Relaxed structures: amorphous SiO2/HfO2 with an oxide layer of 50% La and 50% Tc

Each slab has the added oxide between SiO2 below and HfO2 above. Learned potentials melted, quenched and relaxed it. DFT then relaxed only its middle, for up to 12 steps.

A slab (Hf24La4O116Si24Tc4), relaxed in r2SCAN:
172
Lattice="10.5 0 0 0 10.5 0 0 0 31" pbc="T T F"
O 2.996 5.014 5.104
O 5.246 6.572 5.444
O 5.366 3.873 5.505
Si 4.455 5.193 5.807
O 7.318 8.254 6.039
O 0.257 4.085 6.068
O 7.016 1.911 6.244
Si 1.819 4.564 6.171
O 10.146 8.079 6.393
Si 5.887 7.631 6.529
O 3.101 0.407 6.625
O 2.465 3.141 6.693
Si 5.922 2.995 6.765
O 1.563 6.036 6.835
O 4.772 8.794 6.782
Si 8.675 8.676 6.877
O 8.685 10.321 6.926
O 2.119 8.527 7.211
Si 8.118 1.306 7.277
Si 0.922 7.451 7.274
Si 3.167 1.871 7.373
O 9.255 2.443 7.388
Si 3.418 9.474 7.358
O 4.739 2.2 7.521
Si 10.026 3.853 7.522
O 4.248 5.209 7.465
O 6.521 4.073 7.856
O 9.201 5.213 7.922
O 6.17 6.789 7.903
O 8.483 7.932 8.303
Si 5.619 5.339 8.375
O 7.323 1.287 8.692
O 0.644 3.569 8.676
O 2.486 1.594 8.828
Si 9.276 6.598 8.821
O 0.328 7.123 8.767
O 3.622 9.763 8.961
Si 2.798 0.353 9.811
O 5.361 5.183 9.926
O 9.459 0.477 9.966
Si 7.856 0.699 10.109
Si 0.729 3.706 10.305
O 8.695 6.355 10.305
O 1.398 10.263 10.383
O 6.997 9.88 10.531
O 1.984 4.629 10.796
O 9.778 4.155 10.907
Si 0.211 0.687 10.971
O 3.682 0.894 11.013
O 0.82 2.226 11.038
O 7.73 1.678 11.387
Si 5.628 4.478 11.356
O 5.521 2.869 11.466
Si 8.717 5.248 11.492
O 7.175 4.813 11.741
O 9.674 8.422 11.658
O 3.022 7.015 11.823
Si 2.809 5.382 12.058
O 5.573 8.298 12.083
Si 6.542 9.58 12.069
O 4.376 4.942 12.239
Si 6.505 1.989 12.403
O 10.334 0.379 12.525
Si 3.803 0.519 12.575
O 5.599 0.48 12.572
Si 4.067 7.969 12.714
O 3.411 9.471 12.761
O 9.323 5.663 12.923
O 7.811 9.711 13.038
Tc 9.696 9.065 13.186
O 1.992 4.956 13.374
O 3.07 1.534 13.518
O 0.789 8.657 13.685
O 6.935 2.479 13.809
La 1 2.713 13.817
O 4.133 7.356 14.161
O 8.935 7.787 14.236
Si 9.04 6.106 14.492
O 7.686 5.586 15.118
La 2.089 7.01 15.073
O 9.893 10.267 15.162
O 9.864 3.15 15.257
O 10.359 5.926 15.415
O 4.828 3.399 15.683
La 7.364 3.276 15.929
O 1.954 3.461 15.976
Tc 3.526 3.81 16.694
O 3.315 0.626 16.823
O 8.095 8.949 16.799
Tc 9.255 10.198 16.777
O 3.443 5.541 16.882
Hf 10.451 4.157 16.994
O 2.241 7.894 17.024
O 8.475 1.175 17.06
O 8.61 4.51 17.387
O 5.846 1.439 17.568
O 5.162 9.271 17.607
Tc 4.579 0.322 17.911
La 7.685 6.642 17.88
O 10.45 9.818 17.956
O 0.181 2.599 18.111
O 3.634 3.049 18.165
O 0.774 5.543 18.344
O 5.959 5.359 18.359
Hf 2.457 6.748 18.546
O 3.997 0.436 19.582
O 3.427 5.076 19.658
O 6.635 7.561 19.71
O 3.851 7.609 19.782
O 9.264 7.531 19.89
O 1.265 7.718 19.879
O 9.15 0.581 19.972
Hf 10.357 2.359 20.032
O 9.148 4.228 20
Hf 5.269 6.113 20.064
O 1.236 0.88 20.34
Hf 0.087 9.498 20.339
Hf 0.038 5.799 20.43
O 1.091 3.808 20.697
O 6.836 2.388 21.234
Hf 2.958 0.544 21.448
O 6.772 5.698 21.403
Hf 7.838 7.708 21.379
Hf 7.849 0.689 21.531
Hf 2.835 4.335 21.459
Hf 2.763 7.769 21.532
O 6.902 9.49 21.507
Hf 7.904 4.03 21.552
O 1.576 6.035 21.725
O 1.566 9.414 21.705
O 3.633 2.442 21.845
O 9.394 9.329 21.92
O 9.349 2.392 21.966
O 9.28 5.928 21.997
O 4.138 5.979 21.965
O 4.037 9.421 21.992
O 2.886 0.685 23.617
O 8.137 0.685 23.606
O 2.887 4.163 23.616
O 8.137 4.162 23.608
O 2.899 7.673 23.612
O 8.15 7.673 23.603
O 0.167 0.675 23.813
O 5.415 0.675 23.812
O 0.167 4.168 23.814
O 5.416 4.169 23.812
O 0.177 7.672 23.803
O 5.426 7.673 23.8
Hf 4.298 2.422 24.103
Hf 9.55 2.421 24.096
Hf 4.311 5.921 24.094
Hf 9.563 5.92 24.09
Hf 4.31 9.423 24.096
Hf 9.563 9.422 24.088
Hf 1.64 0.673 25.204
Hf 6.893 0.674 25.195
Hf 1.642 4.168 25.203
Hf 6.894 4.168 25.196
Hf 1.648 7.67 25.197
Hf 6.9 7.671 25.188
O 0.493 2.421 25.626
O 2.936 2.424 25.585
O 5.745 2.423 25.625
O 8.187 2.423 25.576
O 0.503 5.925 25.621
O 2.945 5.921 25.567
O 5.755 5.926 25.616
O 8.195 5.92 25.558
O 0.503 9.418 25.619
O 2.944 9.424 25.568
O 5.756 9.42 25.618
O 8.195 9.425 25.557

A slab (Hf24La4O116Si24Tc4), relaxed in r2SCAN:
172
Lattice="10.5 0 0 0 10.5 0 0 0 31" pbc="T T F"
O 10.183 8.895 5.15
O 0.717 1.18 5.373
O 9.416 6.224 5.421
O 10.373 3.712 5.499
O 7.665 4.291 5.77
Si 0.645 10.102 5.845
O 4.187 0.811 5.868
O 5.076 3.48 5.913
Si 9.2 7.764 5.916
O 2.51 2.918 6.05
O 7.568 8.087 5.97
O 2.205 9.547 6.001
Si 9.216 4.729 6.075
Si 0.905 2.618 6.176
O 4.89 8.663 6.323
Si 3.995 2.358 6.442
Si 6.223 4.49 6.518
O 5.842 6.102 6.48
Si 3.746 9.859 6.541
Si 6.169 7.696 6.778
O 10.27 10.38 7.178
O 9.73 7.758 7.451
O 9.373 4.705 7.705
O 0.59 2.769 7.796
O 6.368 3.982 8.046
O 4.166 2.169 8.062
Si 9.988 9.17 8.192
O 3.679 10.112 8.161
O 6.127 0.39 8.343
O 6.428 7.874 8.402
Si 10.389 3.931 8.717
Si 4.596 0.791 8.824
O 0.977 9.071 8.812
O 8.571 9.499 8.869
O 8.314 1.612 9.132
Si 7.513 0.203 9.162
O 0.924 5.099 9.268
Si 6.198 4.17 9.655
O 5.932 5.733 9.932
Si 6.192 7.333 9.919
O 10.019 3.234 10.119
O 4.45 0.539 10.377
Si 8.602 2.571 10.411
O 5.122 3.162 10.401
O 7.569 3.8 10.421
O 2.024 7.312 10.403
Si 1.305 8.775 10.378
O 6.956 0.036 10.657
Si 1.371 5.82 10.652
O 4.872 7.926 10.677
O 7.427 7.834 10.856
O 2.109 10.052 10.982
O 10.454 8.631 11.276
O 2.526 4.935 11.385
Si 3.467 0.151 11.599
O 0.118 6.056 11.674
O 8.569 1.725 11.796
Si 4.827 2.63 11.944
Si 7.298 0.731 12.065
O 3.49 1.664 12.259
Si 4.658 7.973 12.291
Si 7.511 8.313 12.432
O 6.073 1.717 12.511
Si 10.31 7.479 12.456
O 4.034 9.466 12.576
O 4.598 4.032 12.745
Si 3.368 5.116 12.764
O 3.8 6.714 12.868
O 7.657 9.897 12.903
O 8.778 7.518 13.007
O 6.082 7.861 13.062
O 0.817 7.723 13.654
O 2.52 4.827 14.091
O 1.866 0.604 14.851
La 1.967 6.851 15.361
La 1.462 3.335 15.605
O 8.679 9.242 15.765
O 6.269 4.295 15.948
O 4.562 6.539 15.93
O 7.781 6.685 16.028
O 9.889 1.915 16.107
O 0.739 5.172 16.136
O 3.627 9.606 16.258
Tc 2.149 10.49 16.414
O 0.827 9.338 16.63
Tc 5.032 5.079 16.745
O 3.662 4.047 16.817
Tc 8.158 8.091 16.859
O 7.275 1.742 17.058
O 2.214 1.49 17.25
Tc 8.881 1.887 17.512
O 6.718 8.666 17.612
O 2.329 7.242 17.762
O 9.479 7.693 18.017
O 9.163 3.357 18.328
O 5.52 5.628 18.326
La 4.353 8.193 18.337
O 9.338 0.504 18.466
Hf 0.917 8.362 18.609
O 2.375 9.808 18.641
La 9.293 5.427 20.045
O 7.309 4.231 20.24
O 0.934 6.983 20.162
O 0.337 9.432 20.232
O 4.451 9.472 20.229
O 0.896 4.272 20.256
O 4.057 6.881 20.338
O 7.325 6.871 20.323
O 0.659 1.45 20.437
O 4.133 1.468 20.421
O 7.586 1.553 20.447
O 4.053 4.325 20.381
O 7.597 9.582 20.402
Hf 2.402 0.336 20.552
Hf 5.807 5.466 20.725
Hf 9.294 0.295 20.76
Hf 2.406 5.454 20.81
Hf 5.942 0.273 20.866
Hf 0.629 2.94 21.864
Hf 4.088 2.912 21.924
Hf 7.593 2.999 21.883
O 9.361 4.005 21.892
Hf 0.534 8.144 21.923
Hf 7.621 8.132 21.876
Hf 4.151 8.196 21.927
O 2.375 9.316 21.858
O 5.812 4.086 22.238
O 9.41 6.841 22.208
O 9.357 9.36 22.215
O 2.39 1.538 22.33
O 2.371 4.081 22.293
O 5.878 9.338 22.287
O 5.841 1.568 22.395
O 9.367 1.551 22.364
O 2.339 6.812 22.374
O 5.784 6.787 22.36
O 0.611 2.704 24.031
O 4.105 2.701 24.029
O 7.604 2.699 24.029
O 7.608 7.948 24.025
O 0.615 7.953 24.028
O 4.103 7.951 24.027
O 0.607 0.174 24.228
O 4.106 0.174 24.229
O 7.605 0.171 24.223
O 0.605 5.424 24.222
O 4.101 5.423 24.226
O 7.604 5.421 24.222
Hf 2.356 1.289 24.515
Hf 5.854 1.287 24.514
Hf 9.354 1.286 24.515
Hf 2.354 6.541 24.512
Hf 5.852 6.536 24.508
Hf 9.353 6.536 24.51
Hf 7.602 3.95 25.614
Hf 0.604 3.953 25.615
Hf 4.101 3.951 25.614
Hf 0.608 9.202 25.616
Hf 4.105 9.2 25.614
Hf 7.605 9.197 25.612
O 2.355 2.659 25.987
O 5.853 2.654 25.987
O 9.351 2.655 25.986
O 2.351 5.101 26.041
O 5.853 5.096 26.035
O 9.353 5.097 26.037
O 2.355 7.907 25.988
O 5.856 7.902 25.981
O 9.356 7.904 25.981
O 2.357 10.35 26.044
O 5.857 10.344 26.039
O 9.353 10.346 26.04

A slab (Hf24La4O116Si24Tc4), relaxed in r2SCAN:
172
Lattice="10.5 0 0 0 10.5 0 0 0 31" pbc="T T F"
O 1.71 0.561 5.163
O 2.025 3.406 5.29
O 9.518 6.581 5.543
O 8.828 3.955 5.601
O 2.77 6.049 5.553
O 10.242 9.147 5.637
O 4.935 7.755 5.666
O 2.35 8.626 5.671
Si 1.447 2 5.884
O 10.325 1.927 6.007
Si 1.227 9.735 6.006
O 7.623 1.511 6.111
Si 3.375 7.465 6.121
O 7.717 8.217 6.217
Si 2.111 4.739 6.267
Si 9.323 7.994 6.325
Si 8.882 2.516 6.378
Si 9.522 5.212 6.385
Si 6.15 8.318 6.637
O 5.924 9.937 6.73
O 0.576 4.932 6.765
Si 6.875 0.625 7.278
O 2.175 1.933 7.341
O 3.033 4.495 7.562
O 1.116 10.161 7.596
O 3.365 7.484 7.747
O 8.635 5.38 7.753
O 9.944 7.774 7.831
O 8.842 2.826 7.976
O 5.944 7.46 8.017
O 8.086 10.448 8.123
O 5.98 1.523 8.27
Si 1.67 0.915 8.493
Si 8.258 4.146 8.728
Si 4.543 7.228 8.836
O 6.67 3.954 8.951
Si 3.387 4.425 9.128
Si 5.803 2.656 9.402
O 4.276 3.118 9.438
Si 10.277 8.028 9.387
O 2.792 0.318 9.488
O 0.765 1.873 9.488
O 4.243 5.766 9.486
O 9.925 9.575 9.729
Si 8.496 10.291 9.665
O 2.058 4.181 10.035
O 1.3 7.835 9.961
O 4.59 8.32 10.008
O 8.917 4.299 10.163
O 9.346 7.101 10.352
O 7.386 9.364 10.419
O 8.593 1.187 10.467
Si 1.33 2.869 10.681
O 6.207 2.087 10.868
Si 2.678 0.406 11.117
O 2.354 1.928 11.542
Si 1.585 8.255 11.536
Si 7.558 1.627 11.648
Si 4.399 8.727 11.551
O 1.52 9.882 11.648
O 0.224 3.409 11.725
Si 9.235 4.044 11.716
O 4.075 10.317 11.681
Si 9.421 7.056 11.986
O 3.092 7.869 12.046
Si 7.231 9.207 12.032
O 8.216 2.936 12.364
O 9.15 5.508 12.438
O 0.423 7.545 12.414
O 5.784 8.538 12.373
O 7.337 0.274 12.574
O 8.346 8.147 12.576
O 4.885 2.787 13.594
O 3.75 0.894 15.144
O 9.77 6.672 15.065
Tc 4.807 2.273 15.181
O 8.133 4.46 15.27
O 2.137 5.872 15.538
O 6.434 1.817 15.572
O 4.218 3.718 16.04
Tc 9.031 5.595 16.134
O 0.069 0.654 16.438
O 10.184 4.781 17.135
Tc 2.315 6.391 17.117
O 3.688 7.511 17.163
O 7.983 6.425 17.284
La 3.538 10.214 17.427
O 4.636 1.679 17.465
O 0.959 7.269 17.546
La 6.997 1.259 18.029
Tc 0.056 1.059 18.066
O 1.527 1.948 18.23
O 9.348 2.353 18.25
Hf 4.238 3.49 18.237
O 2.517 4.994 18.2
La 6.029 7.366 18.41
O 5.704 9.805 18.395
O 1.644 9.947 18.516
O 5.197 5.239 18.568
O 9.241 10.294 18.61
O 6.011 3.025 19.17
La 9.212 4.82 19.657
O 3.396 3.127 20.035
O 4.343 8.197 20.054
O 7.164 6.112 20.177
O 3.757 0.372 20.344
O 0.608 6.036 20.258
O 7.357 8.662 20.272
O 7.224 0.708 20.391
O 0.293 0.77 20.357
O 0.153 8.719 20.446
Hf 1.863 9.868 20.527
Hf 5.793 4.644 20.586
Hf 5.552 9.786 20.65
O 0.252 3.49 20.658
Hf 9.012 9.917 20.701
Hf 2.041 4.641 20.818
O 3.874 5.572 20.75
O 7.759 3.646 21.081
Hf 3.757 1.935 21.789
O 2.23 8.368 21.838
Hf 0.445 2.019 21.942
Hf 7.133 2.021 21.94
O 5.374 3.138 21.944
Hf 3.944 7.226 21.87
Hf 0.297 7.263 21.876
Hf 7.397 7.291 21.924
O 9.106 6.015 22.25
O 5.619 8.466 22.206
O 1.996 0.639 22.284
O 5.486 0.652 22.324
O 9.048 0.968 22.281
O 2.171 3.173 22.261
O 8.999 8.584 22.252
O 1.972 5.915 22.418
O 5.751 5.902 22.37
O 0.306 1.848 24.018
O 3.812 1.844 24.024
O 7.312 1.851 24.029
O 0.311 7.094 24.014
O 3.821 7.093 24.019
O 7.327 7.099 24.023
O 0.316 4.566 24.215
O 3.817 4.565 24.22
O 7.316 4.572 24.226
O 0.314 9.82 24.208
O 3.819 9.817 24.211
O 7.317 9.821 24.218
Hf 2.065 0.433 24.497
Hf 5.567 0.436 24.509
Hf 9.065 0.44 24.503
Hf 2.066 5.679 24.501
Hf 5.567 5.684 24.508
Hf 9.069 5.687 24.505
Hf 0.313 3.095 25.607
Hf 3.813 3.094 25.611
Hf 7.314 3.101 25.616
Hf 0.317 8.348 25.598
Hf 3.819 8.347 25.602
Hf 7.322 8.349 25.608
O 2.058 1.799 25.972
O 5.56 1.802 25.985
O 9.066 1.806 25.981
O 2.064 4.242 26.035
O 5.561 4.245 26.04
O 9.066 4.249 26.036
O 2.067 7.051 25.967
O 5.572 7.052 25.978
O 9.077 7.055 25.98
O 2.068 9.493 26.022
O 5.567 9.493 26.032
O 9.07 9.499 26.029

A slab (Hf24La4O116Si24Tc4), relaxed in r2SCAN:
172
Lattice="10.5 0 0 0 10.5 0 0 0 31" pbc="T T F"
O 8.546 9.016 5.221
O 9.991 1.163 5.418
O 8.214 6.169 5.451
O 1.482 3.083 5.846
O 9.409 3.753 5.864
O 6.736 4.058 6.047
Si 7.879 7.685 5.985
Si 9.007 10.452 5.973
O 2.165 5.665 6.13
O 6.249 7.796 6.14
O 7.59 0.715 6.189
Si 10.462 2.546 6.207
Si 8.198 4.75 6.294
O 3.49 7.952 6.433
O 4.088 3.887 6.467
Si 2.477 4.132 6.614
O 5.176 10.099 6.656
Si 4.969 8.501 6.878
Si 2.273 7.023 7.028
Si 5.566 3.624 7.095
O 0.841 7.789 7.077
Si 6.334 0.602 7.208
O 9.816 9.944 7.298
O 5.664 2.043 7.408
O 8.616 7.689 7.422
O 10.492 2.224 7.79
Si 10.016 8.405 7.799
O 8.33 4.993 7.91
O 2.137 4.033 8.199
O 5.89 4.426 8.494
O 4.992 8.235 8.467
O 6.987 0.029 8.573
O 2.608 6.528 8.553
O 1.218 0.354 9.235
Si 0.192 1.618 9.25
Si 7.31 4.896 9.175
Si 2.413 5.138 9.345
O 10.087 8.31 9.397
O 9.167 1.34 9.668
Si 7.765 0.583 9.893
O 2.769 8.853 9.938
O 3.828 4.821 10.003
O 6.566 6.086 10.003
Si 4.366 8.471 9.979
O 8.209 4.146 10.29
O 6.728 1.713 10.434
O 0.87 2.562 10.366
O 1.282 5.091 10.505
Si 1.835 10.063 10.519
Si 5.125 5.54 10.619
O 5.011 9.722 10.833
O 8.283 9.804 10.768
O 4.509 7.085 10.901
Si 9.639 8.884 10.854
O 2.804 0.475 11.45
Si 0.949 3.768 11.416
O 0.519 9.598 11.376
O 5.607 4.17 11.463
Si 6.168 2.622 11.669
O 9.285 7.667 11.838
Si 8.47 4.127 11.908
Si 4.308 0.166 12.032
O 10.033 3.867 12.178
O 5.065 1.614 12.3
O 7.527 2.949 12.525
O 6.648 7.627 12.507
O 2.07 3.544 12.572
O 8.111 5.479 12.669
Si 8.123 7.097 12.816
O 3.395 5.746 13.227
O 4.27 9.837 13.395
La 4.679 7.599 13.645
O 8.715 0.977 13.735
Si 2.771 4.403 13.774
O 8.402 7.459 14.358
O 1.344 4.876 14.701
O 3.608 3.606 14.87
O 6.845 2.424 15.149
O 0.365 9.606 15.104
Tc 7.888 1.061 15.152
O 2.618 8.179 15.522
O 7.009 10.136 15.479
O 5.636 7.579 15.782
O 0.197 6.908 15.877
O 9.324 4.615 16.139
Tc 0.984 8.405 16.085
O 0.761 2.723 16.237
Tc 0.51 4.371 16.171
O 9.059 1.153 16.458
La 7.809 7.11 16.477
La 4.828 2.846 16.603
O 3.972 0.966 16.694
La 4.714 9.439 16.911
O 9.343 8.801 17.115
O 1.231 4.972 17.636
O 1.443 8.803 17.774
O 6.718 1.197 17.882
Hf 8.353 10.268 17.906
O 6.242 4.976 18.009
O 6.842 8.75 17.993
O 9.923 0.271 19.238
O 5.039 3.195 19.359
O 4.912 9.97 19.434
O 10.399 6.662 19.524
O 2.319 3.169 19.568
O 10.314 3.276 19.562
O 7.643 6.499 19.559
O 2.433 6.695 19.602
O 5.208 6.728 19.62
O 7.489 3.427 19.721
Tc 6.35 5.047 19.717
Hf 6.344 1.607 19.791
Hf 1.18 8.327 19.757
O 2.076 10.273 19.778
Hf 1.004 1.554 19.949
Hf 1.089 4.96 19.874
O 7.517 10.242 19.874
Hf 6.309 8.481 19.967
Hf 3.728 3.156 21.013
Hf 8.996 3.313 21.133
O 5.072 4.881 21.134
Hf 3.77 6.733 21.113
Hf 9.042 6.728 21.09
O 10.142 8.622 21.077
Hf 3.674 10.197 21.059
O 4.855 1.409 21.201
Hf 9.047 10.344 21.16
O 10.212 5.009 21.411
O 4.859 8.477 21.443
O 10.213 1.525 21.48
O 7.657 1.594 21.517
O 2.474 4.95 21.506
O 7.649 5.052 21.549
O 2.362 8.394 21.512
O 2.373 1.541 21.562
O 7.658 8.368 21.553
O 3.552 3.234 23.221
O 8.802 3.235 23.228
O 3.554 6.732 23.219
O 8.805 6.731 23.226
O 3.553 10.23 23.219
O 8.805 10.232 23.228
O 1.024 3.236 23.416
O 6.277 3.238 23.419
O 1.026 6.736 23.418
O 6.278 6.738 23.42
O 1.026 10.237 23.419
O 6.277 10.239 23.418
Hf 2.14 1.488 23.703
Hf 7.392 1.488 23.71
Hf 2.141 4.986 23.704
Hf 7.392 4.987 23.712
Hf 2.142 8.486 23.704
Hf 7.393 8.488 23.712
Hf 4.805 3.236 24.805
Hf 10.057 3.236 24.81
Hf 4.805 6.736 24.806
Hf 10.057 6.736 24.81
Hf 4.804 10.236 24.804
Hf 10.057 10.236 24.811
O 0.703 1.487 25.232
O 3.51 1.485 25.174
O 5.951 1.487 25.232
O 8.761 1.488 25.183
O 0.705 4.985 25.23
O 3.512 4.988 25.175
O 5.952 4.986 25.233
O 8.762 4.988 25.186
O 0.704 8.488 25.231
O 3.511 8.484 25.177
O 5.951 8.489 25.232
O 8.763 8.484 25.185

A slab (Hf24La4O116Si24Tc4), relaxed in r2SCAN:
172
Lattice="10.5 0 0 0 10.5 0 0 0 31" pbc="T T F"
O 1.194 2.421 5.147
O 9.444 0.815 5.506
O 1.853 4.984 5.529
O 3.773 2.955 5.572
O 1.628 7.661 5.624
O 5.391 8.342 5.78
O 7.312 9.922 5.805
O 5.031 0.62 5.92
Si 2.246 3.444 5.864
O 3.962 6.274 5.851
O 1.341 10.381 5.925
Si 0.433 1.247 5.968
O 9.752 8.802 6.095
Si 2.404 6.354 6.219
O 6.418 5.698 6.351
Si 0.856 8.887 6.363
Si 5.823 9.786 6.394
Si 8.786 10.09 6.358
Si 4.861 2.137 6.479
O 6.269 3.005 6.491
Si 5.295 6.881 6.494
Si 6.443 4.4 7.343
O 0.125 1.775 7.472
O 2.088 3.343 7.463
O 2.34 6.485 7.848
O 4.353 1.982 8.03
O 1.108 8.76 7.96
O 5.719 9.681 8.023
O 8.699 10.322 7.973
O 5.27 7.155 8.096
O 5.158 4.375 8.339
O 7.704 4.504 8.374
Si 0.986 2.712 8.452
Si 1.553 7.498 8.862
Si 5.941 8.342 8.951
Si 4.364 3.201 9.099
O 0.121 3.906 9.099
O 7.568 8.235 9.128
O 0.332 6.637 9.446
Si 8.386 9.642 9.43
O 1.461 1.728 9.633
O 3.011 3.887 9.666
Si 7.682 4.618 10.008
O 2.609 8.055 9.952
Si 0.065 5.185 10.093
O 7.236 0.033 10.239
O 5.275 8.336 10.399
O 5.057 2.663 10.461
O 6.35 5.438 10.542
O 9.578 9.451 10.492
O 9.027 5.287 10.592
O 7.583 3.141 10.695
O 2.83 0.094 11.063
Si 1.76 1.323 11.17
Si 2.598 4.135 11.215
O 1.185 4.935 11.253
Si 2.511 9.002 11.279
Si 6.249 2.773 11.542
Si 7.106 0.069 11.843
O 3.788 5.089 11.791
O 1.041 8.812 11.795
O 2.391 2.666 11.899
Si 5.398 5.33 11.877
O 0.444 0.808 11.955
Si 5.184 8.228 11.993
Si 10.206 9.815 12.062
O 6.351 1.394 12.338
O 3.653 8.522 12.362
O 8.537 10.457 12.528
O 5.957 3.985 12.613
O 5.592 6.771 12.612
O 6.293 9.294 12.559
O 10.099 9.158 13.639
La 8.204 8.939 14.489
O 7.611 6.302 14.659
O 7.01 0.143 15.426
O 0.689 5.801 15.365
O 5.533 4.784 15.74
O 5.692 7.72 15.863
Tc 6.509 6.189 15.951
O 2.301 7.88 16.249
O 1.345 0.42 16.328
O 8.943 3.978 16.318
O 2.93 2.488 16.357
Tc 0.883 6.949 16.54
O 9.999 7.937 16.573
O 4.238 0.196 16.748
Hf 6.336 0.672 17.088
Tc 2.663 0.975 17.183
O 8.427 1.454 17.318
O 7.546 6.128 17.329
Tc 9.054 3.015 17.677
La 4.182 4.042 17.875
La 4.186 8.364 17.909
O 4.873 6.189 18.014
O 5.971 2.461 18.072
O 0.207 2.86 18.11
O 1.175 6.151 18.09
O 6.37 9.617 18.227
O 2.377 10.081 18.536
O 2.683 2.038 18.747
O 8.158 3.758 19.013
La 6.717 6.226 19.655
O 2.723 4.5 19.904
O 2.709 7.797 19.944
O 7.931 0.863 19.99
O 5.416 4.191 20.029
O 7.996 8.125 19.983
O 5.321 0.843 20.121
O 0.408 0.888 20.135
O 0.184 7.882 20.088
O 5.304 8.117 20.054
Hf 6.575 2.461 20.171
Hf 1.373 2.774 20.199
O 0.18 4.458 20.154
Hf 1.391 9.514 20.254
Hf 6.755 9.662 20.349
Hf 1.442 6.162 20.352
Hf 9.346 0.899 21.544
O 2.912 2.518 21.509
O 8.162 2.799 21.534
O 8.257 6.015 21.466
O 2.913 9.782 21.537
Hf 4.098 4.438 21.567
Hf 4.068 7.851 21.596
Hf 9.26 7.907 21.555
Hf 4.132 0.893 21.697
Hf 9.373 4.407 21.682
O 2.872 6.123 21.828
O 8.192 9.711 21.896
O 0.215 2.644 22.036
O 5.456 2.616 22.046
O 5.362 6.146 21.975
O 0.196 9.636 22.018
O 0.231 6.189 22.072
O 5.446 9.64 22.093
O 4.304 0.901 23.713
O 9.554 0.903 23.711
O 4.302 4.404 23.712
O 9.552 4.404 23.71
O 4.302 7.902 23.71
O 9.553 7.905 23.71
O 1.582 0.895 23.908
O 6.831 0.897 23.908
O 1.581 4.394 23.907
O 6.831 4.395 23.909
O 1.581 7.896 23.907
O 6.831 7.896 23.907
Hf 0.469 2.645 24.195
Hf 5.718 2.647 24.197
Hf 0.469 6.146 24.194
Hf 5.718 6.146 24.196
Hf 0.468 9.646 24.196
Hf 5.718 9.645 24.195
Hf 3.054 0.895 25.297
Hf 8.305 0.896 25.297
Hf 3.053 4.395 25.297
Hf 8.305 4.396 25.295
Hf 3.054 7.894 25.295
Hf 8.304 7.895 25.296
O 1.908 2.644 25.722
O 4.349 2.65 25.668
O 7.159 2.645 25.724
O 9.6 2.651 25.666
O 1.909 6.144 25.72
O 7.16 6.145 25.721
O 4.349 6.15 25.669
O 9.6 6.151 25.666
O 1.909 9.645 25.721
O 4.35 9.647 25.668
O 7.159 9.646 25.72
O 9.6 9.65 25.669
